Relaxed structures from a DFT study of an O vacancy near the interface of amorphous HfO2 on amorphous InGa3Zn2O8

They can include metastable forms and reference structures, such as a clean host or a free molecule. Learned potentials proposed many of the starting structures, and made any amorphous part.

A reaction's end (Ga30HHf40In10O159Zn20, charge +1), relaxed in r2SCAN:
260
Lattice="11 0 0 0 11 0 0 0 25.96" pbc="T T T"
O 6.31 8.387 0.012
Ga 0.871 4.838 0.214
O 0.633 1.325 0.366
Ga 1.828 9.347 0.554
O 4.518 5.742 0.736
O 4.298 10.994 0.661
O 0.607 7.995 0.782
O 3.475 8.467 0.918
Zn 4.771 1.896 0.991
O 10.277 5.823 0.956
In 9.72 2.449 1.089
O 7.696 9.965 1.34
Zn 7.279 0.862 1.735
O 1.846 5.508 1.693
O 7.197 5.889 1.71
Zn 7.103 7.982 1.801
In 9.789 9.846 1.841
O 1.031 10.358 1.924
Ga 1.406 1.307 2.114
O 6.217 2.635 2.149
Zn 5.73 4.594 2.094
Ga 4.52 9.786 2.101
O 3.162 2.041 2.175
Ga 0.518 6.78 2.275
O 9.086 7.806 2.323
O 0.585 3.045 2.367
O 9.334 0.882 2.479
Ga 8.91 5.611 2.532
In 3.475 6.788 2.47
O 8.887 3.729 2.553
Zn 2.659 3.857 2.695
O 5.248 8.095 2.867
O 5.786 0.074 3.009
O 1.71 7.869 3.169
O 4.261 4.934 3.379
O 3.345 10.19 3.463
Zn 7.551 2.884 3.638
O 10.601 5.803 3.566
Zn 4.07 1.033 3.699
Ga 1.509 9.681 3.726
Ga 0.193 4.08 3.882
O 1.186 0.783 4.041
O 10.327 9.675 4
O 8.176 6.088 4.271
In 10.107 0.84 4.51
In 9.091 7.972 4.484
Ga 6.772 10.68 4.495
O 1.928 4.279 4.553
Ga 5.478 7.904 4.717
O 7.132 8.911 4.689
O 3.491 6.935 4.891
O 8.051 1.007 4.957
O 10.255 3.005 5.043
O 6.619 3.593 5.11
Ga 3.485 5.08 5.158
O 3.734 1.967 5.285
Ga 7.246 5.222 5.556
O 1.657 9.388 5.596
O 5.925 6.469 5.739
O 5.933 0.266 6.023
In 1.937 1.234 5.994
Ga 2.792 8.085 6.128
Zn 5.104 2.912 6.197
O 4.609 8.743 6.339
O 9.783 7.939 6.446
O 10.845 0.376 6.561
Zn 0.03 9.38 6.665
Ga 7.524 1.139 6.794
Ga 10.505 3.445 6.809
O 4.094 4.552 6.823
Ga 4.776 10.42 7.137
O 1.123 2.683 7.268
O 8.024 5.225 7.25
O 10.611 5.189 7.318
O 3.067 0.056 7.415
Zn 5.73 7.31 7.416
O 6.392 2.359 7.599
O 9.177 2.356 7.622
Ga 9.176 6.657 7.613
O 2.056 7.542 7.728
O 8.379 10.828 7.861
O 7.462 7.709 8.249
Ga 10.019 0.674 8.277
Zn 0.985 5.96 8.293
O 5.809 10.448 8.65
In 7.771 3.652 8.691
Ga 4.283 4.75 8.724
O 0.375 9.938 8.684
Zn 1.924 2.707 8.921
O 4.598 6.764 8.875
Ga 7.487 9.475 8.884
Ga 2.211 10.404 8.914
O 3.882 2.936 9.127
Zn 5.533 1.575 9.194
O 10.232 6.969 9.211
O 6.084 4.727 9.437
Ga 2.905 7.479 9.446
O 2.466 5.562 9.581
O 3.479 9.265 9.625
O 1.964 0.854 9.966
Ga 10.735 8.752 10.016
O 9.996 1.155 10.156
O 7.219 2.125 10.168
In 6.356 6.696 10.196
O 8.975 9.415 10.164
O 8.948 4.176 10.442
O 6.465 8.897 10.525
O 1.359 7.914 10.596
O 1.345 3.271 10.665
Ga 9.586 5.912 10.665
Ga 4.903 9.96 10.7
O 4.89 0.784 10.821
Ga 8.364 1.023 11.058
In 3.363 2.108 11.176
O 8.194 6.909 11.196
Zn 0.65 0.448 11.29
Ga 2.026 4.947 11.389
Zn 6.913 3.55 11.596
O 0.049 5.352 11.614
In 10.518 3.178 11.708
Ga 7.991 8.835 11.706
O 3.643 4.083 11.753
O 5.139 6.632 11.893
O 0.081 9.642 11.887
O 7.834 10.764 12.268
O 4.594 9.454 12.434
Ga 5.163 4.884 12.463
Ga 1.112 8.064 12.494
O 8.047 2.224 12.682
O 2.668 0.944 12.79
O 2.091 6.351 12.777
O 10.894 1.384 12.86
H 8.641 2.868 13.176
Zn 5.687 8.023 13.17
O 1.264 3.717 13.293
O 10.575 7.38 13.372
O 7.598 8.308 13.406
Zn 10.222 10.448 13.434
O 9.613 4.056 13.613
Zn 3.368 10.252 13.559
Hf 0.169 5.445 13.782
O 2.136 8.603 14.032
Hf 1.659 2.007 14.127
Hf 7.324 0.7 14.176
O 4.348 5.192 14.218
Zn 8.971 7.536 14.534
Hf 3.16 6.832 14.607
O 8.809 10.582 14.824
O 5.619 1.846 14.851
O 4.912 7.833 14.947
O 0.31 10.543 15.053
O 6.965 4.602 15.227
O 8.486 2.036 15.318
Hf 5.132 3.739 15.331
O 1.589 5.656 15.259
O 6.094 10.423 15.258
O 3.014 10.817 15.387
O 3.07 2.846 15.464
O 9.957 5.822 15.484
Hf 8.8 4.075 15.604
O 0.591 1.928 15.825
Hf 9.935 0.77 16.112
Hf 1.513 9.372 16.105
O 7.972 7.73 16.197
Hf 4.668 0.516 16.311
Hf 6.169 8.659 16.375
O 2.662 7.611 16.54
O 10.907 8.018 16.703
O 10.927 4.008 16.976
Hf 0.571 6.082 16.979
Hf 1.818 2.95 17.185
O 5.245 4.039 17.255
O 4.739 9.744 17.49
O 8.328 4.335 17.56
O 5.437 7.17 17.623
O 10.006 10.344 17.558
O 6.022 1.169 17.693
O 3.49 1.752 17.841
Hf 9.087 8.459 17.803
O 9.508 1.817 17.876
O 2.115 10.034 17.855
O 2.114 4.834 17.955
Hf 6.755 5.6 18.004
O 7.359 9.585 17.969
Hf 3.59 8.066 18.391
O 1.033 1.71 18.613
Hf 9.995 3.643 18.815
O 10.681 5.758 18.833
O 8.138 6.839 18.777
Hf 5.241 2.749 18.891
O 1.636 7.534 19.022
Hf 2.668 0.433 19.326
Hf 10.144 0.452 19.261
Hf 6.542 10.982 19.328
O 6.084 4.697 19.584
O 3.796 6.393 19.642
O 10.089 8.376 19.581
O 6.942 2.077 19.859
Hf 1.759 5.631 19.884
O 4.649 0.904 19.988
O 3.402 9.412 20.016
O 0.685 3.907 20.236
O 8.774 4.502 20.159
O 0.807 10.711 20.176
O 8.437 10.797 20.152
O 9.857 2.096 20.468
O 4.133 3.406 20.458
Hf 9.437 6.446 20.451
Hf 0.889 8.723 20.555
O 6.195 9.764 20.978
O 2.348 1.582 21.123
Hf 4.686 5.304 21.228
Hf 7.606 3.288 21.337
O 0.378 6.737 21.275
O 8.085 7.667 21.364
Hf 0.561 2.346 21.515
O 2.616 5.551 21.73
Hf 4.387 9.035 21.852
Hf 8.15 9.608 21.859
Hf 4.178 1.997 22.045
O 5.292 7.17 21.999
O 10.297 9.456 21.96
O 6.593 4.885 22.061
O 2.302 8.401 22.096
O 9.099 5.607 22.409
O 6.198 2.141 22.515
O 4.207 10.947 22.516
O 4.205 3.971 22.927
O 8.673 2.812 22.983
Hf 7.239 6.652 22.955
O 0.461 3.5 23.119
Hf 1.636 6.735 23.083
O 0.433 0.944 23.218
O 7.24 8.687 23.526
O 8.709 10.749 23.52
Hf 10.705 10.155 23.774
Hf 9.629 4.397 23.92
O 3.163 1.7 24.02
O 0.337 8.187 23.957
O 4.288 8.911 24.008
Hf 7.092 2.188 24.419
O 3.121 6.361 24.393
O 0.323 5.779 24.52
O 5.811 5.968 24.484
Hf 3.927 10.844 24.559
O 6.07 0.291 24.67
Hf 1.259 2.187 24.656
O 8.539 6.473 24.688
Hf 4.139 4.487 24.819
O 1.916 10.272 24.942
O 8.034 3.889 25.134
Hf 7.513 9.97 25.174
O 5.414 2.994 25.404
Hf 10.211 7.354 25.407
Hf 4.654 7.462 25.369
O 10.68 3.488 25.529
O 2.332 3.819 25.484
O 9.632 9.403 25.537
Zn 7.212 5.475 25.821
O 8.194 1.243 25.891

A reaction's end (Ga30HHf40In10O159Zn20, charge +1), relaxed in HSE06:
260
Lattice="11 0 0 0 11 0 0 0 25.96" pbc="T T T"
O 6.308 8.404 0.018
Ga 0.871 4.86 0.192
O 0.63 1.333 0.368
Ga 1.817 9.35 0.559
O 4.508 5.759 0.738
O 4.287 10.995 0.659
O 0.599 8.001 0.787
O 10.273 5.841 0.947
O 3.463 8.473 0.915
Zn 4.757 1.898 0.995
In 9.733 2.445 1.089
O 7.709 9.972 1.334
Zn 7.28 0.864 1.715
O 1.832 5.499 1.687
O 7.192 5.876 1.715
Zn 7.094 7.977 1.795
In 9.777 9.839 1.849
O 1.014 10.355 1.932
Ga 1.392 1.291 2.122
O 6.217 2.625 2.145
Zn 5.717 4.591 2.1
Ga 4.498 9.78 2.092
O 3.143 2.025 2.18
Ga 0.512 6.772 2.268
O 9.066 7.802 2.336
O 0.582 3.019 2.386
O 9.342 0.88 2.478
O 8.898 3.729 2.542
Ga 8.909 5.611 2.529
In 3.46 6.773 2.457
Zn 2.628 3.841 2.7
O 5.216 8.083 2.861
O 5.764 0.058 2.983
O 1.709 7.859 3.15
O 4.231 4.917 3.373
O 10.6 5.785 3.55
O 3.329 10.172 3.461
Zn 7.559 2.876 3.619
Zn 4.037 1.011 3.699
Ga 1.501 9.665 3.728
Ga 0.172 4.064 3.88
O 10.292 9.662 3.995
O 1.171 0.753 4.068
O 8.194 6.071 4.284
In 10.09 0.812 4.506
In 9.056 7.97 4.484
Ga 6.749 10.653 4.457
O 1.902 4.259 4.568
Ga 5.446 7.888 4.702
O 7.099 8.889 4.665
O 8.027 0.964 4.941
O 3.461 6.898 4.879
O 10.248 2.971 5.032
O 6.609 3.588 5.08
Ga 3.458 5.058 5.159
O 3.696 1.944 5.286
Ga 7.221 5.214 5.534
O 1.612 9.319 5.586
O 5.899 6.451 5.707
O 5.882 0.221 5.974
In 1.909 1.242 6.013
Zn 5.077 2.912 6.149
Ga 2.751 8.031 6.113
O 4.567 8.696 6.324
O 9.728 7.915 6.444
O 10.81 0.349 6.561
Zn 0.002 9.346 6.667
Ga 7.455 1.083 6.758
Ga 10.469 3.403 6.795
O 4.09 4.539 6.831
Ga 4.735 10.377 7.097
O 1.076 2.653 7.302
O 10.549 5.146 7.3
O 7.949 5.211 7.255
O 3.03 0.01 7.393
Zn 5.653 7.251 7.398
O 6.336 2.323 7.545
O 9.121 2.333 7.582
Ga 9.147 6.614 7.599
O 2.054 7.438 7.705
O 8.324 10.777 7.808
Ga 9.937 0.654 8.224
O 7.393 7.657 8.239
Zn 0.936 5.908 8.279
In 7.708 3.611 8.62
O 5.781 10.399 8.593
O 0.393 9.85 8.657
Ga 4.229 4.68 8.759
O 4.565 6.658 8.889
Ga 7.449 9.429 8.854
Ga 2.198 10.349 8.902
Zn 1.785 2.679 9.007
Zn 5.49 1.508 9.144
O 3.791 2.886 9.134
O 10.2 6.917 9.194
Ga 2.859 7.402 9.434
O 6.05 4.63 9.579
O 2.392 5.48 9.598
O 3.462 9.188 9.583
O 1.956 0.791 9.973
O 7.192 2.048 10.036
Ga 10.723 8.719 10
O 9.923 1.036 10.072
In 6.369 6.668 10.139
O 8.949 9.338 10.125
O 8.86 4.172 10.425
O 6.431 8.853 10.491
O 1.337 7.866 10.577
Ga 9.565 5.882 10.655
Ga 4.867 9.892 10.681
O 4.858 0.712 10.769
O 1.16 3.17 10.756
Ga 8.299 0.954 11.003
In 3.341 2.021 11.143
Zn 0.517 0.492 11.188
O 8.166 6.87 11.173
Zn 7.201 3.507 11.432
Ga 1.88 4.837 11.41
O 10.99 5.344 11.646
O 3.58 4.026 11.695
Ga 7.965 8.816 11.68
O 0.101 9.641 11.841
O 5.218 6.625 11.876
In 10.3 3.138 11.979
O 7.726 10.701 12.202
O 4.508 9.372 12.396
O 8.254 2.157 12.484
Ga 4.859 5.003 12.486
Ga 1.143 8.07 12.468
H 6.166 3.996 12.628
O 2.108 6.354 12.77
O 2.866 1.052 12.9
O 0.044 1.348 12.899
Zn 5.708 8.058 13.174
O 1.28 3.793 13.314
O 10.603 7.446 13.382
O 7.614 8.265 13.376
Zn 10.352 10.435 13.448
Zn 3.406 10.277 13.578
O 9.649 4.219 13.678
Hf 0.198 5.536 13.813
O 2.139 8.626 14.03
Hf 7.412 0.829 14.065
Hf 1.717 2.083 14.12
O 4.308 5.208 14.247
Zn 8.988 7.571 14.535
Hf 3.159 6.908 14.64
O 8.863 10.687 14.717
O 5.676 1.91 14.826
O 4.943 7.847 14.949
O 0.325 10.533 15.119
O 6.954 4.631 15.16
O 6.166 10.479 15.232
O 8.537 2.102 15.293
O 1.614 5.727 15.292
Hf 5.15 3.765 15.371
O 3.068 10.81 15.419
O 3.109 2.895 15.5
O 9.985 5.885 15.534
Hf 8.788 4.128 15.562
O 0.643 1.948 15.814
Hf 9.963 0.815 16.09
O 8.02 7.812 16.198
Hf 1.555 9.402 16.152
Hf 4.746 0.526 16.288
Hf 6.205 8.706 16.371
O 2.72 7.668 16.554
O 10.951 8.051 16.762
O 10.949 4.025 16.988
Hf 0.561 6.096 16.998
Hf 1.838 2.969 17.203
O 5.306 4.071 17.284
O 8.335 4.393 17.539
O 4.775 9.769 17.466
O 9.991 10.387 17.549
O 5.487 7.202 17.63
O 6.036 1.194 17.708
Hf 9.111 8.498 17.821
O 3.513 1.794 17.868
O 9.534 1.851 17.864
O 2.153 10.05 17.897
O 2.124 4.858 17.965
O 7.369 9.609 17.988
Hf 6.777 5.628 18.065
Hf 3.634 8.088 18.413
O 1.055 1.709 18.613
Hf 9.996 3.673 18.807
O 8.165 6.877 18.795
Hf 5.253 2.763 18.912
O 10.703 5.781 18.858
O 1.68 7.563 19.056
Hf 10.177 0.487 19.247
Hf 6.573 0.009 19.346
Hf 2.696 0.461 19.337
O 6.109 4.696 19.631
O 3.828 6.397 19.643
O 10.108 8.398 19.601
O 6.958 2.095 19.874
Hf 1.778 5.653 19.887
O 4.672 0.932 20.005
O 3.486 9.434 20.018
O 0.701 3.925 20.233
O 8.779 4.529 20.154
O 0.83 10.729 20.178
O 8.472 10.818 20.155
O 9.887 2.121 20.451
O 4.148 3.427 20.477
Hf 9.455 6.468 20.465
Hf 0.892 8.747 20.569
O 6.233 9.8 20.998
O 2.361 1.604 21.131
Hf 4.691 5.321 21.248
Hf 7.595 3.334 21.34
O 0.393 6.76 21.29
O 8.112 7.69 21.386
Hf 0.575 2.37 21.512
O 2.629 5.581 21.734
Hf 4.42 9.063 21.858
Hf 8.182 9.633 21.866
O 5.31 7.195 22.002
O 10.323 9.48 21.979
Hf 4.186 2.015 22.056
O 6.588 4.914 22.093
O 2.324 8.426 22.089
O 9.097 5.617 22.411
O 6.202 2.175 22.527
O 4.224 10.968 22.53
O 4.199 3.985 22.937
O 8.668 2.836 22.975
Hf 7.245 6.681 22.961
O 0.458 3.508 23.126
Hf 1.652 6.77 23.081
O 0.444 0.964 23.225
O 7.251 8.714 23.529
O 8.729 10.758 23.535
Hf 10.727 10.176 23.791
Hf 9.633 4.405 23.915
O 3.162 1.709 24.032
O 0.356 8.207 23.967
O 4.292 8.929 24.015
Hf 7.089 2.213 24.424
O 3.127 6.378 24.399
O 0.328 5.797 24.511
O 5.81 5.991 24.496
Hf 3.927 10.857 24.564
O 6.079 0.313 24.686
Hf 1.26 2.205 24.662
O 8.544 6.494 24.687
Hf 4.14 4.508 24.823
O 1.914 10.282 24.953
O 8.037 3.908 25.122
Hf 7.523 9.984 25.171
O 5.41 3.016 25.415
Hf 10.218 7.366 25.4
Hf 4.654 7.48 25.372
O 10.682 3.503 25.537
O 2.332 3.836 25.479
O 9.641 9.409 25.544
Zn 7.223 5.492 25.818
O 8.203 1.272 25.892

A reaction's end (Ga30HHf40In10O159Zn20, charge +1), relaxed in HSE06:
260
Lattice="11 0 0 0 11 0 0 0 25.96" pbc="T T T"
O 6.324 8.393 0.012
Ga 0.872 4.856 0.2
O 0.638 1.332 0.377
Ga 1.823 9.349 0.569
O 4.513 5.757 0.726
O 4.301 10.996 0.657
O 0.617 7.987 0.776
O 10.274 5.838 0.945
O 3.474 8.477 0.913
Zn 4.761 1.899 1.011
In 9.733 2.452 1.105
O 7.708 9.973 1.331
Zn 7.283 0.865 1.73
O 1.836 5.502 1.685
O 7.193 5.881 1.718
Zn 7.095 7.982 1.808
In 9.775 9.844 1.861
O 1.007 10.352 1.934
Ga 1.391 1.294 2.137
O 6.223 2.628 2.15
Zn 5.728 4.591 2.123
Ga 4.507 9.789 2.102
O 3.143 2.03 2.184
Ga 0.512 6.771 2.271
O 9.071 7.807 2.339
O 0.573 3.024 2.387
O 9.335 0.884 2.485
Ga 8.902 5.613 2.548
In 3.463 6.785 2.46
O 8.887 3.732 2.552
Zn 2.629 3.847 2.699
O 5.221 8.092 2.867
O 5.766 0.065 2.999
O 1.707 7.865 3.145
O 4.228 4.935 3.365
O 10.596 5.787 3.549
O 3.321 10.186 3.451
Zn 7.56 2.871 3.647
Zn 4.032 1.018 3.716
Ga 1.496 9.671 3.733
Ga 0.167 4.066 3.889
O 10.29 9.671 3.997
O 1.168 0.766 4.07
O 8.185 6.082 4.291
In 10.086 0.818 4.521
In 9.054 7.979 4.496
Ga 6.745 10.671 4.484
O 1.901 4.269 4.553
Ga 5.448 7.898 4.716
O 7.101 8.905 4.667
O 3.466 6.922 4.88
O 8.021 0.993 4.95
O 10.242 2.98 5.045
O 6.589 3.61 5.081
Ga 3.449 5.079 5.148
O 3.692 1.963 5.293
Ga 7.226 5.222 5.561
O 1.615 9.333 5.585
O 5.908 6.468 5.728
O 5.887 0.246 5.999
In 1.902 1.271 6.023
Ga 2.759 8.052 6.124
Zn 5.072 2.931 6.175
O 4.569 8.724 6.323
O 9.738 7.93 6.447
O 10.803 0.358 6.563
Zn 0.014 9.356 6.681
Ga 7.464 1.124 6.782
Ga 10.443 3.425 6.814
O 4.056 4.558 6.811
Ga 4.736 10.399 7.118
O 1.046 2.658 7.321
O 7.992 5.197 7.256
O 10.57 5.172 7.286
O 3.027 0.037 7.396
Zn 5.67 7.275 7.419
O 6.335 2.346 7.572
O 9.101 2.348 7.604
Ga 9.146 6.631 7.603
O 2.028 7.481 7.708
O 8.319 10.797 7.822
Ga 9.936 0.669 8.233
O 7.417 7.674 8.231
Zn 0.936 5.928 8.288
O 5.776 10.397 8.617
In 7.698 3.64 8.707
Ga 4.212 4.734 8.723
O 0.383 9.895 8.672
O 4.533 6.74 8.881
Ga 7.458 9.435 8.859
Ga 2.19 10.408 8.914
Zn 1.775 2.733 9.022
O 3.775 2.937 9.132
Zn 5.48 1.571 9.167
O 10.203 6.935 9.199
O 6.012 4.728 9.402
Ga 2.848 7.446 9.433
O 2.391 5.513 9.597
O 3.433 9.236 9.595
O 1.949 0.85 9.982
Ga 10.723 8.734 9.999
O 9.896 1.069 10.083
O 7.143 2.124 10.127
O 8.957 9.355 10.139
In 6.329 6.667 10.174
O 8.868 4.186 10.471
O 6.433 8.859 10.495
O 1.331 7.887 10.588
Ga 4.873 9.918 10.648
Ga 9.552 5.901 10.657
O 4.837 0.734 10.759
O 1.132 3.227 10.767
Ga 8.272 1.005 11.017
In 3.36 2.079 11.149
Zn 0.499 0.538 11.172
O 8.155 6.896 11.173
Ga 1.911 4.875 11.418
Zn 7.05 3.506 11.714
O 10.985 5.402 11.672
Ga 7.956 8.826 11.681
O 3.573 4.051 11.755
O 0.132 9.683 11.846
O 5.158 6.58 11.889
In 10.267 3.201 11.958
O 7.737 10.72 12.213
Ga 5.128 4.82 12.395
O 4.525 9.395 12.373
O 8.268 2.162 12.54
Ga 1.165 8.115 12.472
O 2.096 6.381 12.782
O 2.862 1.077 12.901
O 0.027 1.387 12.9
Zn 5.68 8.028 13.121
O 1.265 3.825 13.331
O 10.628 7.514 13.422
O 7.593 8.262 13.379
Zn 10.369 10.454 13.438
Zn 3.432 10.307 13.547
O 9.66 4.247 13.732
Hf 0.214 5.584 13.809
O 2.191 8.629 14.032
Hf 7.449 0.835 14.068
Hf 1.667 2.094 14.069
O 4.426 5.202 14.214
H 7.074 5.235 14.385
Zn 9.027 7.684 14.527
Hf 3.206 6.854 14.585
O 8.889 10.663 14.721
O 5.709 1.895 14.832
O 4.964 7.838 14.935
O 0.355 10.528 15.118
O 7.069 4.699 15.185
O 6.204 10.461 15.242
O 8.595 2.093 15.31
Hf 5.034 3.697 15.342
O 1.652 5.711 15.287
O 3.108 10.811 15.406
O 3.118 2.918 15.485
O 10.051 5.92 15.566
Hf 9.069 4.064 15.698
O 0.651 1.948 15.807
Hf 9.989 0.772 16.097
Hf 1.622 9.392 16.106
O 8.047 7.8 16.188
Hf 4.788 0.478 16.293
Hf 6.224 8.677 16.346
O 2.728 7.621 16.546
O 10.989 8.08 16.765
O 10.914 4.02 16.954
Hf 0.63 6.154 16.999
Hf 1.846 2.943 17.198
O 5.367 4.041 17.226
O 8.326 4.368 17.545
O 4.795 9.735 17.454
O 5.497 7.18 17.616
O 9.977 10.378 17.568
O 6.056 1.174 17.714
O 3.526 1.794 17.848
Hf 9.121 8.483 17.824
O 9.568 1.858 17.868
O 2.191 10.041 17.871
O 2.119 4.813 17.969
O 7.378 9.581 17.997
Hf 6.784 5.617 18.058
Hf 3.644 8.064 18.399
O 1.07 1.706 18.608
O 10.718 5.755 18.841
O 8.179 6.858 18.789
Hf 5.271 2.751 18.899
Hf 10.03 3.666 18.853
O 1.68 7.534 19.028
Hf 2.71 0.445 19.325
Hf 10.184 0.482 19.253
Hf 6.586 10.99 19.35
O 6.1 4.688 19.61
O 3.826 6.376 19.632
O 10.121 8.376 19.599
O 6.965 2.084 19.877
Hf 1.786 5.635 19.891
O 4.679 0.913 19.987
O 3.483 9.411 20.011
O 0.705 3.912 20.248
O 8.782 4.513 20.153
O 0.844 10.71 20.155
O 8.483 10.811 20.16
O 9.902 2.111 20.465
O 4.164 3.408 20.471
Hf 9.464 6.457 20.462
Hf 0.909 8.731 20.561
O 6.242 9.789 21.002
O 2.369 1.592 21.125
Hf 4.697 5.306 21.246
O 0.406 6.744 21.278
Hf 7.602 3.313 21.354
O 8.125 7.678 21.38
Hf 0.588 2.349 21.539
O 2.637 5.567 21.733
Hf 4.425 9.052 21.859
Hf 8.196 9.62 21.869
O 5.316 7.184 21.99
O 10.343 9.475 21.97
Hf 4.192 2.006 22.059
O 6.597 4.903 22.078
O 2.329 8.411 22.085
O 9.105 5.602 22.402
O 6.21 2.166 22.527
O 4.228 10.96 22.525
O 4.209 3.977 22.935
O 8.677 2.826 22.984
Hf 7.254 6.669 22.959
O 0.47 3.502 23.135
Hf 1.657 6.756 23.086
O 0.454 0.956 23.229
O 7.268 8.699 23.526
O 8.745 10.744 23.532
Hf 10.741 10.162 23.793
Hf 9.635 4.404 23.926
O 3.167 1.7 24.028
O 0.359 8.194 23.961
O 4.3 8.922 24.01
Hf 7.091 2.206 24.436
O 3.137 6.374 24.39
O 0.333 5.788 24.512
O 5.82 5.986 24.487
Hf 3.935 10.849 24.567
O 6.087 0.301 24.676
Hf 1.268 2.2 24.676
O 8.556 6.472 24.678
Hf 4.148 4.505 24.828
O 1.919 10.274 24.955
O 8.037 3.904 25.127
Hf 7.532 9.978 25.174
O 5.411 3.006 25.415
Hf 10.223 7.361 25.405
Hf 4.664 7.474 25.376
O 10.684 3.496 25.542
O 2.337 3.833 25.48
O 9.65 9.401 25.543
Zn 7.227 5.492 25.824
O 8.206 1.266 25.893
